Relaxed structures: Pna21 BiInO3(010) on F-43m BAs(110)

1 cell of BiInO3(010) on 3 of BAs(110), with [100] along [1-1-2]; the film is strained by −0.5% and −2.0% in the plane and +1.3% along its normal. The learned potential PET-MAD placed the film on the substrate, for up to three pairs of terminations. DFT then relaxed up to 6 Å on each side of the interface, with the rest of the substrate held and the rest of the film rigid, and the same atoms of each slab alone.

The interface (42 As, 42 B, 14 Bi, 14 In and 42 O atoms), relaxed in r2SCAN+rVV10:
154
Lattice="3.3803 4.7805 0 -6.7606 4.7805 0 0 0 56" pbc="T T F"
As -0.003 1.116 6.794
As -3.384 5.897 6.794
As -0.003 5.897 6.794
B -1.693 2.119 7.321
B -5.073 6.899 7.321
B -1.693 6.899 7.321
As -5.071 3.611 8.636
As -1.69 3.611 8.636
As 1.69 3.611 8.636
B -3.381 4.776 8.62
B -0.001 4.776 8.62
B -3.381 9.556 8.62
As 0.003 1.188 10.322
B -1.688 2.383 10.339
As -3.378 5.969 10.322
As 0.003 5.969 10.322
B -5.068 7.164 10.339
B -1.688 7.164 10.339
B 0 0 12.014
As -5.07 3.585 12.014
As -1.69 3.585 12.014
As 1.69 3.585 12.014
B -3.38 4.78 12.014
B 0 4.78 12.014
As 0 1.195 13.704
B -1.69 2.39 13.704
B 1.69 2.39 13.704
As -3.38 5.976 13.704
As 0 5.976 13.704
B -1.69 7.171 13.704
B 0 0 15.394
As -5.07 3.585 15.394
As -1.69 3.585 15.394
As 1.69 3.585 15.394
B -3.38 4.78 15.394
B 0 4.78 15.394
As 0 1.195 17.084
B -1.69 2.39 17.084
B 1.69 2.39 17.084
As -3.38 5.976 17.084
As 0 5.976 17.084
B -1.69 7.171 17.084
B 0 0 18.775
As -5.07 3.585 18.775
As -1.69 3.585 18.775
As 1.69 3.585 18.775
B -3.38 4.78 18.775
B 0 4.78 18.775
As 0 1.195 20.465
B -1.69 2.39 20.465
B 1.69 2.39 20.465
As -3.38 5.976 20.465
As 0 5.976 20.465
B -1.69 7.171 20.465
B 0 0 22.155
As -5.07 3.585 22.155
As -1.69 3.585 22.155
As 1.69 3.585 22.155
B -3.38 4.78 22.155
B 0 4.78 22.155
As 0 1.195 23.845
B -1.69 2.39 23.845
B 1.69 2.39 23.845
As -3.38 5.976 23.845
As 0 5.976 23.845
B -1.69 7.171 23.845
As -5.062 3.594 25.524
As -1.7 3.586 25.526
As 1.691 3.593 25.536
B -6.755 4.777 25.515
B -0.006 4.765 25.527
B -3.381 4.795 25.555
As 0.003 1.195 27.177
B -1.706 2.333 27.169
B 1.683 2.408 27.235
As -0.005 5.942 27.209
B -1.667 7.155 27.194
As -3.374 6.016 27.254
As -1.726 3.524 28.823
As -5.024 3.648 28.791
B -6.718 4.812 28.895
As 1.696 3.603 28.956
B -3.346 4.848 28.991
B -0.105 4.802 28.967
O 0.144 0.824 30.055
O -0.336 5.546 30.18
O -3.304 5.454 30.317
In -5.079 6.638 31.095
In -1.661 4.236 31.361
Bi 1.713 5.803 31.379
Bi -1.741 7.566 31.389
O -0.229 2.643 32.053
O -3.056 2.796 32.238
O -5.392 4.758 32.416
O -4.077 7.281 32.947
O -1.136 5.046 33.219
O 1.656 5.245 33.58
Bi -3.792 5.327 34.11
In -3.368 8.955 34.11
Bi 0.072 3.364 34.158
In 0.014 6.607 34.198
O -1.479 7.996 34.777
O -5.709 5.866 35.053
O -1.824 2.853 35.27
O -0.172 5.239 35.855
O -3.996 8.259 36.068
O -3.169 5.581 36.342
In -1.683 4.212 36.989
Bi 1.716 5.802 36.999
In -5.063 6.595 36.985
Bi -2.041 7.652 36.972
O -0.095 2.759 37.635
O -2.895 2.643 37.903
O -5.52 4.83 38.117
O -3.825 7.22 38.698
O -1.205 5.034 38.916
O 1.596 5.149 39.184
Bi 0.023 3.413 39.823
In 0.007 6.602 39.832
In -3.373 8.985 39.834
Bi -3.732 5.261 39.85
O -1.477 7.972 40.478
O -5.69 5.872 40.75
O -1.863 2.85 40.964
O -0.172 5.239 41.549
O -3.996 8.259 41.762
O -3.169 5.581 42.035
In -1.683 4.212 42.682
Bi 1.716 5.802 42.692
In -5.063 6.595 42.679
Bi -2.041 7.652 42.666
O -0.095 2.759 43.329
O -2.895 2.643 43.597
O -5.52 4.83 43.811
O -3.775 7.268 44.394
O -1.226 5.07 44.604
O 1.592 5.116 44.816
Bi 0.113 3.395 45.47
Bi -3.688 5.29 45.458
In -0.038 6.626 45.532
In -3.355 9.033 45.589
O -5.66 6.011 46.237
O -1.438 8.082 46.374
O -1.783 2.62 46.643
O -0.134 5.343 47.246
O 2.639 3.753 47.519
O -3.106 5.76 47.528
In -1.703 4.287 48.112
In -5.079 6.773 48.16
Bi -1.722 1.248 48.531
Bi -1.834 7.96 48.566
O -0.189 2.851 48.752
O -3.024 2.977 49.082
O -5.447 5.1 49.244

The strained slab of Pna21 BiInO3(010) alone (14 Bi, 14 In and 42 O atoms), relaxed in r2SCAN+rVV10:
70
Lattice="3.3803 4.7805 0 -6.7606 4.7805 0 0 0 32" pbc="T T F"
O -0.285 5.029 6.57
O -4.244 8.235 6.742
Bi -1.941 7.745 6.99
Bi 1.638 5.404 7.234
O -2.957 5.926 7.406
In -1.703 4.172 7.755
In -5.031 6.628 7.803
O -3.276 2.783 8.218
O -0.199 2.612 8.34
O -5.617 4.635 8.389
O 1.543 5.101 9.401
O -4.159 7.178 9.605
O -1.276 4.938 9.651
In -0.005 6.557 10.207
In -3.376 8.964 10.274
Bi 0.092 3.297 10.443
Bi -3.679 5.192 10.43
O -1.486 7.918 10.957
O -5.785 5.762 11.294
O -1.875 2.742 11.422
O -0.174 5.22 12.038
O -3.998 8.239 12.251
O -3.171 5.561 12.525
In -1.685 4.192 13.172
Bi 1.713 5.782 13.182
In -5.065 6.575 13.168
Bi -2.043 7.633 13.155
O -0.097 2.739 13.818
O -2.897 2.623 14.086
O -5.522 4.81 14.3
O -3.827 7.2 14.881
O -1.207 5.014 15.1
O 1.594 5.129 15.367
Bi 0.021 3.393 16.006
Bi -3.734 5.242 16.034
In 0.005 6.582 16.015
In -3.375 8.965 16.017
O -1.48 7.952 16.661
O -5.692 5.852 16.933
O -1.865 2.83 17.147
O -0.174 5.22 17.732
O -3.998 8.239 17.945
O -3.171 5.561 18.219
Bi -2.043 7.633 18.849
In -1.685 4.192 18.866
Bi 1.713 5.782 18.876
In -5.065 6.575 18.862
O -0.097 2.739 19.512
O -2.897 2.623 19.78
O -5.522 4.81 19.994
O -3.777 7.248 20.578
O -1.228 5.05 20.787
O 1.59 5.096 20.999
Bi -3.69 5.27 21.641
Bi 0.111 3.375 21.653
In -0.04 6.606 21.715
In -3.357 9.013 21.772
O -5.662 5.991 22.42
O -1.441 8.062 22.557
O -1.785 2.6 22.826
O -0.136 5.324 23.43
O 2.637 3.733 23.702
O -3.108 5.74 23.711
In -1.705 4.267 24.296
In -5.082 6.753 24.343
Bi -1.724 1.228 24.714
Bi -1.836 7.94 24.749
O -0.192 2.831 24.935
O -3.026 2.957 25.265
O -5.449 5.08 25.427
